Relaxed point defects in Ti5Sn5Ir3Pt2Li3 (I-4m2)

Each is one defect in a periodic cell, named by the atoms that it adds and removes. Nearby atoms may have rearranged, and its site needn't be the most stable one. Unless it was free, the lattice is the bulk crystal's, which may come from another functional.

One interstitial Ti atom (Ir30Li30Pt20Sn50Ti51, charge +4), relaxed in r2SCAN+rVV10:
181
Lattice="13.1632 -4.3877 0 -4.3877 -13.1632 0 2.1939 2.1939 -15.6562" pbc="T T T"
Sn 0 -8.775 -15.654
Sn 4.389 -8.776 -15.654
Sn 4.384 -4.39 -15.652
Sn 4.391 0.003 -15.65
Sn 8.789 -4.388 -15.646
Sn 13.149 -4.387 -15.645
Ir 10.961 -13.162 -14.069
Ir 6.581 -13.13 -14.101
Li 0.001 -10.965 -14.092
Li 4.383 -10.961 -14.098
Li 8.776 -10.969 -14.104
Ir 2.194 -8.775 -14.072
Ir 6.591 -8.778 -14.069
Ir 10.969 -8.81 -14.103
Li 0.006 -6.589 -14.099
Li 4.387 -6.585 -14.094
Li 8.757 -6.604 -14.115
Li 13.183 -6.603 -14.112
Ir 2.191 -4.389 -14.06
Ir 6.585 -4.388 -14.06
Li 4.387 -2.193 -14.091
Li 8.755 -2.172 -14.11
Li 13.182 -2.173 -14.113
Ir 2.19 0.002 -14.06
Ir 6.583 0.002 -14.058
Ir 10.97 -4.388 -13.973
Ti 4.353 -13.145 -12.475
Ti 8.806 -13.146 -12.478
Sn -2.189 -10.951 -12.474
Sn 2.186 -10.957 -12.476
Sn 6.574 -10.971 -12.476
Sn 10.978 -10.968 -12.477
Ti 0.006 -8.77 -12.476
Ti 4.383 -8.779 -12.476
Ti 8.746 -8.793 -12.478
Sn 10.971 -6.704 -12.533
Sn 2.203 -6.592 -12.477
Sn 6.578 -6.599 -12.475
Ti 0.034 -4.405 -12.476
Ti 4.384 -4.394 -12.469
Ti 8.667 -4.388 -12.526
Ti 13.272 -4.387 -12.524
Sn 2.202 -2.206 -12.471
Sn 6.573 -2.181 -12.471
Sn 10.968 -2.072 -12.532
Ti 4.39 0.007 -12.468
Pt 8.776 -10.97 -10.956
Pt 0.01 -6.576 -10.951
Pt 8.745 -15.386 -10.945
Pt -0.005 -10.96 -10.942
Pt 4.38 -10.975 -10.95
Pt 4.394 -6.59 -10.943
Pt 8.807 -6.553 -10.945
Pt 13.136 -6.552 -10.945
Ti 10.97 -4.389 -10.944
Pt 4.388 -2.194 -10.937
Pt 8.803 -2.224 -10.946
Sn 4.369 -13.158 -9.42
Sn 8.789 -13.155 -9.423
Ti 2.19 -10.964 -9.416
Ti 6.575 -10.968 -9.424
Ti 10.977 -10.972 -9.424
Ti -2.175 -10.937 -9.416
Sn 0.012 -8.767 -9.418
Sn 4.376 -8.783 -9.418
Sn 8.763 -8.784 -9.424
Ti 10.972 -6.694 -9.366
Ti 2.199 -6.586 -9.417
Ti 6.563 -6.615 -9.417
Sn 0.02 -4.394 -9.419
Sn 4.389 -4.395 -9.418
Sn 8.652 -4.388 -9.361
Sn 13.287 -4.387 -9.361
Ti 2.213 -2.222 -9.413
Ti 6.563 -2.165 -9.414
Ti 10.967 -2.083 -9.367
Sn 4.386 0.008 -9.418
Ir 10.969 -4.388 -7.92
Li 8.798 -15.337 -7.8
Ir 2.192 -13.172 -7.826
Ir 6.581 -13.167 -7.831
Li 0.008 -10.964 -7.813
Li 4.384 -10.968 -7.818
Li 8.776 -10.97 -7.821
Ir -2.191 -8.778 -7.836
Ir 2.194 -8.775 -7.822
Ir 6.579 -8.773 -7.836
Ir 10.971 -8.772 -7.83
Li 0.005 -6.582 -7.817
Li 4.38 -6.586 -7.813
Li 8.753 -6.602 -7.802
Ir 2.196 -4.378 -7.825
Ir 6.547 -4.389 -7.786
Li 0.022 -2.214 -7.796
Li 4.387 -2.194 -7.806
Li 8.753 -2.174 -7.797
Ir 2.228 0 -7.786
Sn 6.581 -15.374 -6.236
Ti 0.003 -13.16 -6.212
Ti 4.382 -13.156 -6.215
Ti 8.779 -13.157 -6.218
Sn -2.188 -10.954 -6.215
Sn 2.194 -10.971 -6.226
Sn 6.58 -10.964 -6.23
Sn 10.973 -10.975 -6.229
Ti 0.008 -8.772 -6.218
Ti 4.38 -8.777 -6.218
Ti 8.773 -8.782 -6.22
Sn 2.195 -6.58 -6.224
Sn 6.575 -6.597 -6.217
Sn 10.969 -6.565 -6.236
Ti 0.006 -4.394 -6.213
Ti 4.384 -4.391 -6.211
Ti 8.774 -4.389 -6.209
Ti 13.163 -4.387 -6.206
Sn 2.198 -2.203 -6.209
Sn 6.576 -2.184 -6.211
Pt 8.77 -15.366 -4.708
Pt 0.003 -10.968 -4.696
Pt 4.39 -10.971 -4.699
Pt 8.777 -10.97 -4.704
Pt 0 -6.577 -4.697
Pt 4.389 -6.581 -4.692
Pt 8.778 -6.575 -4.709
Pt -0.008 -2.186 -4.703
Pt 4.387 -2.195 -4.689
Pt 8.779 -2.203 -4.707
Ti 6.581 -15.357 -3.175
Sn -0.002 -13.162 -3.167
Sn 4.386 -13.167 -3.176
Sn 8.777 -13.168 -3.178
Ti -2.193 -10.971 -3.17
Ti 2.194 -10.968 -3.173
Ti 6.583 -10.972 -3.176
Ti 10.971 -10.972 -3.174
Sn 0.004 -8.775 -3.17
Sn 4.394 -8.776 -3.169
Sn 8.777 -8.773 -3.179
Ti 2.195 -6.58 -3.171
Ti 6.582 -6.581 -3.17
Ti 10.968 -6.581 -3.171
Sn -0.004 -4.384 -3.167
Sn 4.391 -4.388 -3.162
Sn 8.774 -4.388 -3.171
Sn 13.157 -4.388 -3.164
Ti 2.19 -2.194 -3.166
Ti 6.581 -2.191 -3.169
Li 4.387 -15.353 -1.563
Li 8.78 -15.357 -1.564
Ir -2.201 -13.163 -1.569
Ir 2.194 -13.163 -1.573
Ir 6.582 -13.167 -1.583
Li 0.001 -10.969 -1.559
Li 4.384 -10.971 -1.567
Li 8.778 -10.975 -1.569
Ir -2.194 -8.779 -1.577
Ir 2.201 -8.775 -1.568
Ir 6.595 -8.769 -1.564
Ir 10.959 -8.769 -1.562
Li 0.004 -6.585 -1.563
Li 4.39 -6.582 -1.554
Li 8.776 -6.582 -1.567
Ir 2.192 -4.386 -1.563
Ir 6.593 -4.392 -1.559
Ir 10.958 -4.393 -1.563
Li -0.004 -2.194 -1.552
Li 4.384 -2.19 -1.559
Sn 6.589 -15.352 -0.011
Sn 2.184 -15.35 -0.005
Ti -4.382 -13.159 -0.003
Ti -0.003 -13.158 0.001
Ti 4.385 -13.159 -0.005
Ti 8.779 -13.167 -0.007
Sn 6.576 -10.976 -0.014
Ti 0.003 -8.779 -0.001
Ti 4.383 -8.78 -0.006
Ti 8.776 -8.773 -0.013
Sn -2.184 -6.589 -0.009
Ti 0.005 -4.391 -0.002
Ti 4.381 -4.385 -0.001
Ti 8.774 -4.391 -0.01

One interstitial Ti atom (Ir30Li30Pt20Sn50Ti51, charge +3, atomic moments summing to 0.9 μB), loosely relaxed in r2SCAN+rVV10:
181
Lattice="13.1632 -4.3877 0 -4.3877 -13.1632 0 2.1939 2.1939 -15.6562" pbc="T T T"
Sn 8.786 -4.387 -15.653
Sn 13.152 -4.388 -15.652
Ir 10.964 -13.165 -14.074
Ir 6.582 -13.126 -14.105
Li 0.002 -10.966 -14.096
Li 4.386 -10.961 -14.101
Li 8.775 -10.969 -14.107
Ir 2.194 -8.775 -14.076
Ir 6.589 -8.774 -14.075
Ir 10.969 -8.814 -14.106
Li 0.003 -6.589 -14.102
Li 4.386 -6.584 -14.098
Li 8.758 -6.602 -14.12
Li 13.181 -6.603 -14.118
Ir 2.19 -4.39 -14.068
Ir 6.579 -4.387 -14.071
Li 4.388 -2.194 -14.097
Li 8.758 -2.172 -14.116
Li 13.18 -2.174 -14.117
Ir 2.196 0 -14.07
Ir 6.584 0.002 -14.067
Ir 10.969 -4.388 -14.003
Ti 4.367 -13.147 -12.483
Ti 8.795 -13.147 -12.484
Sn -2.189 -10.955 -12.478
Sn 2.19 -10.961 -12.48
Sn 6.577 -10.966 -12.481
Sn 10.974 -10.973 -12.48
Ti 0.004 -8.772 -12.48
Ti 4.384 -8.779 -12.48
Ti 8.752 -8.792 -12.484
Sn 10.971 -6.696 -12.545
Sn 2.199 -6.59 -12.481
Sn 6.576 -6.595 -12.481
Ti 0.025 -4.404 -12.482
Ti 4.383 -4.393 -12.476
Ti 8.675 -4.387 -12.543
Ti 13.264 -4.387 -12.542
Sn 2.202 -2.206 -12.479
Sn 6.575 -2.182 -12.477
Sn 10.969 -2.083 -12.541
Ti 4.392 0.005 -12.475
Pt 8.748 -15.391 -10.958
Pt 4.384 -10.975 -10.953
Pt 8.776 -10.969 -10.955
Pt 0.006 -6.575 -10.954
Pt 8.8 -6.547 -10.961
Pt 13.142 -6.547 -10.961
Pt 8.801 -2.228 -10.959
Pt -0.003 -10.962 -10.948
Pt 4.391 -6.588 -10.948
Ti 10.969 -4.403 -10.923
Pt 4.388 -2.194 -10.943
Sn 4.38 -13.166 -9.429
Sn 8.781 -13.165 -9.431
Ti 2.193 -10.967 -9.422
Ti 6.578 -10.966 -9.424
Ti 10.973 -10.973 -9.424
Ti -2.177 -10.94 -9.423
Sn 0.01 -8.768 -9.423
Sn 4.377 -8.782 -9.424
Sn 8.772 -8.773 -9.431
Ti 10.971 -6.669 -9.365
Ti 2.195 -6.584 -9.422
Ti 6.564 -6.612 -9.424
Sn 0.007 -4.384 -9.428
Sn 4.387 -4.394 -9.423
Sn 8.646 -4.387 -9.361
Sn 13.292 -4.387 -9.361
Ti 2.21 -2.221 -9.421
Ti 6.566 -2.168 -9.421
Ti 10.968 -2.103 -9.363
Sn 4.388 0.006 -9.423
Ir 10.968 -4.383 -7.897
Li 8.797 -15.339 -7.803
Ir 2.196 -13.171 -7.834
Ir 6.582 -13.155 -7.822
Li 0.008 -10.965 -7.82
Li 4.387 -10.969 -7.824
Li 8.776 -10.969 -7.827
Ir -2.193 -8.781 -7.841
Ir 2.193 -8.774 -7.828
Ir 6.581 -8.77 -7.841
Ir 10.97 -8.788 -7.819
Li 0.002 -6.581 -7.824
Li 4.38 -6.584 -7.82
Li 8.754 -6.599 -7.804
Ir 2.192 -4.38 -7.833
Ir 6.542 -4.388 -7.789
Li 0.021 -2.212 -7.799
Li 4.387 -2.194 -7.813
Li 8.753 -2.174 -7.8
Ir 2.233 -0.001 -7.79
Sn 6.581 -15.366 -6.234
Ti 0.006 -13.16 -6.218
Ti 4.386 -13.154 -6.22
Ti 8.775 -13.156 -6.222
Sn -2.188 -10.956 -6.22
Sn 2.195 -10.97 -6.233
Sn 6.581 -10.958 -6.23
Sn 10.971 -10.982 -6.229
Ti 0.006 -8.773 -6.225
Ti 4.382 -8.776 -6.226
Ti 8.776 -8.783 -6.224
Sn 2.194 -6.58 -6.23
Sn 6.575 -6.595 -6.22
Sn 10.968 -6.569 -6.237
Ti 0 -4.396 -6.219
Ti 4.38 -4.391 -6.217
Ti 8.776 -4.388 -6.21
Ti 13.161 -4.388 -6.209
Sn 2.197 -2.204 -6.215
Sn 6.576 -2.184 -6.217
Pt 8.772 -15.366 -4.709
Pt 0.003 -10.968 -4.702
Pt 4.388 -10.968 -4.704
Pt 8.776 -10.97 -4.703
Pt 0.001 -6.579 -4.701
Pt 4.387 -6.581 -4.697
Pt 8.778 -6.575 -4.708
Pt -0.007 -2.188 -4.706
Pt 4.387 -2.195 -4.693
Pt 8.779 -2.201 -4.708
Ti 6.582 -15.357 -3.177
Sn -0.002 -13.161 -3.173
Sn 4.385 -13.164 -3.18
Sn 8.777 -13.168 -3.181
Ti -2.193 -10.972 -3.175
Ti 2.194 -10.967 -3.178
Ti 6.582 -10.97 -3.179
Ti 10.971 -10.973 -3.177
Sn 0.003 -8.776 -3.176
Sn 4.392 -8.775 -3.174
Sn 8.777 -8.773 -3.18
Ti 2.195 -6.581 -3.175
Ti 6.581 -6.58 -3.172
Ti 10.968 -6.582 -3.173
Sn -0.004 -4.385 -3.172
Sn 4.391 -4.388 -3.168
Sn 8.774 -4.387 -3.171
Sn 13.159 -4.389 -3.168
Ti 2.191 -2.194 -3.171
Ti 6.581 -2.19 -3.173
Li 4.387 -15.35 -1.566
Li 8.78 -15.358 -1.568
Ir -2.199 -13.163 -1.574
Ir 2.193 -13.16 -1.579
Ir 6.582 -13.166 -1.588
Li 0.001 -10.969 -1.563
Li 4.384 -10.969 -1.571
Li 8.777 -10.976 -1.571
Ir -2.193 -8.781 -1.581
Ir 2.198 -8.775 -1.574
Ir 6.591 -8.77 -1.57
Ir 10.962 -8.771 -1.568
Li 0.002 -6.585 -1.567
Li 4.388 -6.582 -1.559
Li 8.775 -6.581 -1.566
Ir 2.192 -4.386 -1.57
Ir 6.59 -4.389 -1.565
Ir 10.962 -4.392 -1.568
Li -0.002 -2.195 -1.557
Li 4.386 -2.189 -1.564
Sn 6.588 -15.351 -0.014
Sn 2.186 -15.347 -0.009
Ti -4.382 -13.16 -0.006
Ti -0.002 -13.159 -0.002
Ti 4.385 -13.155 -0.012
Ti 8.778 -13.17 -0.011
Sn -2.193 -10.97 -0.001
Sn 2.194 -10.969 -0.002
Sn 6.576 -10.976 -0.017
Ti 0.001 -8.779 -0.004
Ti 4.382 -8.779 -0.009
Ti 8.776 -8.779 -0.013
Sn -2.186 -6.591 -0.012
Sn 2.188 -6.583 -0.002
Ti 0.005 -4.392 -0.007
Ti 4.382 -4.384 -0.005
Ti 8.775 -4.383 -0.009
Sn 2.199 -2.191 -0.001

One Li vacancy (Ir30Li29Pt20Sn50Ti50, charge -1), relaxed in r2SCAN+rVV10:
179
Lattice="13.1632 -4.3877 0 -4.3877 -13.1632 0 2.1939 2.1939 -15.6562" pbc="T T T"
Sn 0 -8.774 -15.654
Sn 4.386 0.003 -15.655
Ir 6.581 -13.163 -14.081
Ir 10.967 -13.165 -14.079
Li 0 -10.963 -14.09
Li 4.388 -10.967 -14.093
Li 8.779 -10.969 -14.096
Ir 2.197 -8.775 -14.079
Ir 6.584 -8.776 -14.082
Ir 10.967 -8.776 -14.08
Li 0.001 -6.581 -14.088
Li 4.386 -6.58 -14.096
Li 8.775 -6.583 -14.094
Li 13.163 -6.587 -14.092
Ir 2.195 -4.386 -14.079
Ir 6.581 -4.388 -14.081
Ir 10.968 -4.39 -14.079
Li 4.384 -2.191 -14.092
Li 8.774 -2.194 -14.096
Li 13.165 -2.196 -14.091
Ir 2.193 0.001 -14.073
Ir 6.58 0.003 -14.077
Ti 4.388 -13.162 -12.481
Ti 8.777 -13.163 -12.478
Sn -2.19 -10.967 -12.475
Sn 2.19 -10.966 -12.476
Sn 6.588 -10.969 -12.481
Sn 10.966 -10.969 -12.477
Ti 0.001 -8.771 -12.466
Ti 4.387 -8.774 -12.479
Ti 8.777 -8.776 -12.48
Sn 2.198 -6.581 -12.477
Sn 6.576 -6.582 -12.481
Sn 10.973 -6.584 -12.478
Ti 0 -4.391 -12.466
Ti 4.385 -4.387 -12.479
Ti 8.774 -4.389 -12.482
Ti 13.162 -4.395 -12.473
Sn 2.189 -2.195 -12.476
Sn 6.581 -2.193 -12.484
Sn 10.969 -2.194 -12.484
Ti 4.386 0.008 -12.473
Pt 8.772 -15.362 -10.955
Pt 4.391 -10.97 -10.959
Pt 0 -6.581 -10.972
Pt 8.773 -6.58 -10.959
Pt 4.389 -2.188 -10.955
Pt 8.775 -2.194 -10.956
Pt 8.782 -10.97 -10.948
Pt 0 -10.944 -10.933
Pt 4.381 -6.581 -10.948
Pt 13.163 -6.606 -10.933
Sn 4.385 -13.162 -9.427
Sn 8.77 -13.163 -9.431
Ti -2.194 -10.964 -9.419
Ti 2.193 -10.963 -9.421
Ti 6.584 -10.97 -9.423
Ti 11.023 -10.969 -9.378
Sn 4.391 -8.774 -9.433
Sn 8.772 -8.777 -9.433
Sn -0.001 -8.722 -9.374
Ti 2.14 -6.582 -9.379
Ti 6.579 -6.581 -9.423
Ti 10.97 -6.588 -9.421
Sn 0.001 -4.44 -9.374
Sn 4.392 -4.387 -9.431
Sn 8.777 -4.389 -9.427
Sn 13.164 -4.394 -9.423
Ti 2.193 -2.199 -9.42
Ti 6.581 -2.192 -9.425
Ti 10.969 -2.196 -9.425
Sn 4.386 0.007 -9.423
Li 8.776 -15.358 -7.828
Ir 2.195 -13.168 -7.827
Ir 6.577 -13.164 -7.831
Ir 10.942 -13.189 -7.828
Li 0 -10.957 -7.824
Li 4.389 -10.968 -7.829
Li 8.787 -10.969 -7.833
Ir 2.22 -8.802 -7.829
Ir 6.582 -8.775 -7.834
Ir 10.943 -8.748 -7.829
Li 4.376 -6.581 -7.833
Li 8.774 -6.582 -7.829
Ir 2.22 -4.362 -7.828
Ir 6.586 -4.386 -7.831
Ir 10.967 -4.382 -7.827
Li 0 -2.205 -7.824
Li 4.386 -2.192 -7.829
Li 8.775 -2.194 -7.829
Ir 2.193 0 -7.824
Sn 11.023 -10.968 -6.285
Ti -0.001 -8.722 -6.278
Sn 2.141 -6.582 -6.285
Ti 0 -4.441 -6.278
Sn 6.582 -15.355 -6.232
Ti 0 -13.161 -6.234
Ti 4.39 -13.163 -6.233
Ti 8.782 -13.162 -6.236
Sn -2.193 -10.973 -6.226
Sn 2.194 -10.974 -6.229
Sn 6.589 -10.968 -6.236
Ti 4.382 -8.774 -6.238
Ti 8.781 -8.776 -6.238
Sn 6.575 -6.583 -6.236
Sn 10.969 -6.576 -6.229
Ti 4.38 -4.388 -6.236
Ti 8.772 -4.388 -6.233
Ti 13.161 -4.39 -6.234
Sn 2.193 -2.19 -6.227
Sn 6.58 -2.196 -6.232
Pt 8.774 -15.36 -4.698
Pt 0.001 -10.963 -4.71
Pt 4.393 -10.972 -4.703
Pt 8.801 -10.97 -4.724
Pt 0 -6.582 -4.685
Pt 4.362 -6.58 -4.723
Pt 8.77 -6.58 -4.702
Pt -0.001 -2.2 -4.71
Pt 4.389 -2.191 -4.699
Pt 8.775 -2.195 -4.702
Ti 6.583 -15.359 -3.176
Sn -0.001 -13.157 -3.178
Sn 4.388 -13.163 -3.176
Sn 8.779 -13.16 -3.182
Ti -2.193 -10.968 -3.177
Ti 2.194 -10.966 -3.179
Ti 6.589 -10.97 -3.184
Ti 10.973 -10.97 -3.191
Sn 0.001 -8.779 -3.182
Sn 4.386 -8.771 -3.185
Sn 8.778 -8.78 -3.184
Ti 2.19 -6.581 -3.191
Ti 6.574 -6.582 -3.184
Ti 10.969 -6.585 -3.179
Sn -0.001 -4.384 -3.182
Sn 4.384 -4.391 -3.182
Sn 8.775 -4.388 -3.175
Sn 13.164 -4.394 -3.178
Ti 2.192 -2.194 -3.178
Ti 6.58 -2.193 -3.176
Li 4.388 -15.357 -1.561
Li 8.778 -15.358 -1.563
Ir -2.194 -13.162 -1.575
Ir 2.193 -13.163 -1.576
Ir 6.584 -13.163 -1.579
Li 0.001 -10.966 -1.561
Li 4.391 -10.967 -1.567
Li 8.781 -10.97 -1.565
Ir -2.194 -8.778 -1.577
Ir 2.197 -8.777 -1.577
Ir 6.582 -8.775 -1.583
Ir 10.968 -8.774 -1.576
Li 0 -6.581 -1.568
Li 4.382 -6.581 -1.566
Li 8.774 -6.585 -1.565
Ir 2.194 -4.384 -1.575
Ir 6.578 -4.388 -1.578
Ir 10.97 -4.389 -1.575
Li -0.001 -2.196 -1.561
Li 4.385 -2.192 -1.563
Sn 6.582 -15.357 -0.001
Ti -0.001 -13.161 0.001
Ti 4.389 -13.162 -0.001
Ti 8.778 -13.163 0
Sn 2.196 -10.969 -0.002
Sn 6.583 -10.969 -0.005
Ti -0.001 -8.773 0
Ti 4.387 -8.775 -0.003
Ti 8.776 -8.778 -0.002
Sn -2.193 -6.583 -0.001
Sn 2.192 -6.58 -0.004
Sn 6.58 -6.583 -0.004
Sn 10.969 -6.583 0.001
Ti -0.002 -4.389 0
Ti 4.385 -4.387 -0.001
Ti 8.775 -4.39 -0.001
Sn 6.58 -2.193 -0.001
Ti 0.001 0 0.002

Ir in place of one Pt atom (Ir31Li30Pt19Sn50Ti50, charge -1), relaxed in r2SCAN+rVV10:
180
Lattice="13.1632 -4.3877 0 -4.3877 -13.1632 0 2.1939 2.1939 -15.6562" pbc="T T T"
Ti -2.193 -10.969 -15.651
Ti 2.191 -10.968 -15.652
Ti 10.97 -10.97 -15.651
Ti 2.194 -6.582 -15.651
Ti 10.972 -6.585 -15.653
Sn 13.164 -4.392 -15.652
Ti 2.193 -2.196 -15.652
Ti 10.97 -2.195 -15.655
Sn 4.387 0.002 -15.652
Sn 0 -8.773 -15.647
Sn 0.001 -4.392 -15.648
Ir 6.578 -13.164 -14.081
Ir 10.957 -13.163 -14.084
Li -0.001 -10.956 -14.082
Li 4.386 -10.968 -14.095
Li 8.78 -10.97 -14.092
Ir 2.205 -8.775 -14.084
Ir 6.583 -8.777 -14.085
Ir 10.959 -8.777 -14.085
Li 0.001 -6.584 -14.073
Li 4.384 -6.582 -14.092
Li 8.778 -6.584 -14.095
Li 13.164 -6.597 -14.082
Ir 2.206 -4.389 -14.084
Ir 6.586 -4.388 -14.081
Ir 10.969 -4.388 -14.077
Li 4.387 -2.195 -14.093
Li 8.775 -2.195 -14.094
Li 13.164 -2.194 -14.092
Ir 2.194 -0.001 -14.075
Ir 6.582 -0.002 -14.077
Ti 4.386 -13.162 -12.479
Ti 8.777 -13.16 -12.481
Sn -2.191 -10.965 -12.479
Sn 2.19 -10.965 -12.48
Sn 6.578 -10.968 -12.485
Sn 10.979 -10.97 -12.474
Ti 4.386 -8.774 -12.482
Ti 8.778 -8.778 -12.482
Ti -0.001 -8.75 -12.453
Sn 2.185 -6.582 -12.473
Sn 6.586 -6.584 -12.485
Sn 10.974 -6.587 -12.481
Ti 0.001 -4.415 -12.453
Ti 4.387 -4.392 -12.481
Ti 8.778 -4.39 -12.48
Ti 13.165 -4.389 -12.477
Sn 2.192 -2.2 -12.479
Sn 6.581 -2.197 -12.481
Sn 10.97 -2.193 -12.481
Ti 4.386 0 -12.477
Pt 8.775 -15.356 -10.951
Pt 4.387 -10.971 -10.953
Pt 8.769 -10.97 -10.96
Ir 0 -6.582 -10.952
Pt 4.395 -6.583 -10.959
Pt 8.777 -6.582 -10.953
Pt 4.389 -2.197 -10.951
Pt 8.776 -2.195 -10.952
Pt 0 -10.977 -10.944
Pt 13.164 -6.575 -10.944
Ti 10.995 -10.97 -9.451
Ti 2.168 -6.583 -9.451
Sn 4.386 -13.164 -9.425
Sn 8.781 -13.16 -9.425
Ti -2.192 -10.969 -9.421
Ti 2.191 -10.97 -9.422
Ti 6.583 -10.969 -9.426
Sn -0.001 -8.767 -9.432
Sn 4.382 -8.774 -9.426
Sn 8.781 -8.779 -9.426
Ti 6.581 -6.584 -9.426
Ti 10.973 -6.583 -9.423
Sn 0.001 -4.399 -9.432
Sn 4.383 -4.393 -9.425
Sn 8.777 -4.389 -9.425
Sn 13.165 -4.385 -9.42
Ti 2.192 -2.197 -9.422
Ti 6.58 -2.197 -9.424
Ti 10.971 -2.193 -9.424
Sn 4.386 -0.005 -9.42
Li 8.777 -15.356 -7.827
Ir 2.195 -13.169 -7.824
Ir 6.582 -13.165 -7.828
Li 0 -10.965 -7.83
Li 4.388 -10.97 -7.83
Li 8.791 -10.97 -7.839
Ir -2.193 -8.788 -7.821
Ir 2.193 -8.789 -7.823
Ir 6.582 -8.776 -7.831
Ir 10.97 -8.763 -7.823
Li 0 -6.585 -7.845
Li 4.373 -6.583 -7.84
Li 8.776 -6.583 -7.83
Ir 2.194 -4.377 -7.822
Ir 6.582 -4.389 -7.828
Ir 10.968 -4.384 -7.824
Li 0 -2.199 -7.83
Li 4.386 -2.197 -7.827
Li 8.776 -2.195 -7.828
Ir 2.194 -0.001 -7.821
Sn 6.583 -15.356 -6.231
Ti -0.001 -13.164 -6.23
Ti 4.389 -13.164 -6.232
Ti 8.78 -13.162 -6.233
Sn -2.193 -10.973 -6.227
Sn 2.193 -10.975 -6.23
Sn 6.585 -10.97 -6.236
Sn 10.972 -10.969 -6.24
Ti 0 -8.776 -6.234
Ti 4.385 -8.776 -6.236
Ti 8.778 -8.777 -6.235
Sn 2.192 -6.583 -6.241
Sn 6.579 -6.584 -6.236
Sn 10.97 -6.578 -6.229
Ti 0 -4.389 -6.235
Ti 4.384 -4.391 -6.234
Ti 8.774 -4.389 -6.232
Ti 13.163 -4.388 -6.23
Sn 2.193 -2.192 -6.228
Sn 6.581 -2.197 -6.232
Pt 8.774 -15.358 -4.699
Pt 0 -10.973 -4.699
Pt 4.391 -10.973 -4.704
Pt 8.778 -10.97 -4.704
Pt 0.001 -6.582 -4.701
Pt 4.387 -6.583 -4.704
Pt 8.773 -6.582 -4.702
Pt -0.001 -2.192 -4.698
Pt 4.388 -2.195 -4.7
Pt 8.775 -2.196 -4.702
Ti 6.581 -15.359 -3.173
Sn -0.001 -13.164 -3.173
Sn 4.387 -13.165 -3.177
Sn 8.776 -13.164 -3.174
Ti -2.194 -10.969 -3.171
Ti 2.194 -10.971 -3.175
Ti 6.584 -10.971 -3.177
Ti 10.971 -10.972 -3.176
Sn 0.001 -8.777 -3.175
Sn 4.389 -8.777 -3.179
Sn 8.777 -8.777 -3.176
Ti 2.194 -6.582 -3.177
Ti 6.581 -6.583 -3.176
Ti 10.969 -6.584 -3.173
Sn 0.001 -4.388 -3.174
Sn 4.387 -4.389 -3.176
Sn 8.775 -4.39 -3.175
Sn 13.163 -4.388 -3.171
Ti 2.193 -2.193 -3.172
Ti 6.581 -2.196 -3.174
Li 4.387 -15.358 -1.56
Li 8.777 -15.357 -1.556
Ir -2.194 -13.162 -1.573
Ir 2.194 -13.165 -1.577
Ir 6.579 -13.165 -1.58
Li -0.001 -10.969 -1.557
Li 4.389 -10.97 -1.562
Li 8.779 -10.972 -1.559
Ir -2.193 -8.777 -1.577
Ir 2.198 -8.776 -1.58
Ir 6.582 -8.776 -1.579
Ir 10.97 -8.778 -1.574
Li 0 -6.583 -1.558
Li 4.389 -6.583 -1.562
Li 8.776 -6.585 -1.559
Ir 2.196 -4.386 -1.576
Ir 6.582 -4.389 -1.576
Ir 10.968 -4.391 -1.575
Li 0 -2.195 -1.556
Li 4.387 -2.194 -1.558
Sn 6.578 -15.357 -0.001
Ti 4.388 -13.164 0
Sn 2.197 -10.969 -0.003
Sn 6.58 -10.971 -0.004
Ti 4.388 -8.777 -0.001
Sn 2.198 -6.583 -0.003
Sn 6.583 -6.584 -0.001
Ti 4.387 -4.389 0.001
Sn 6.58 -2.194 0
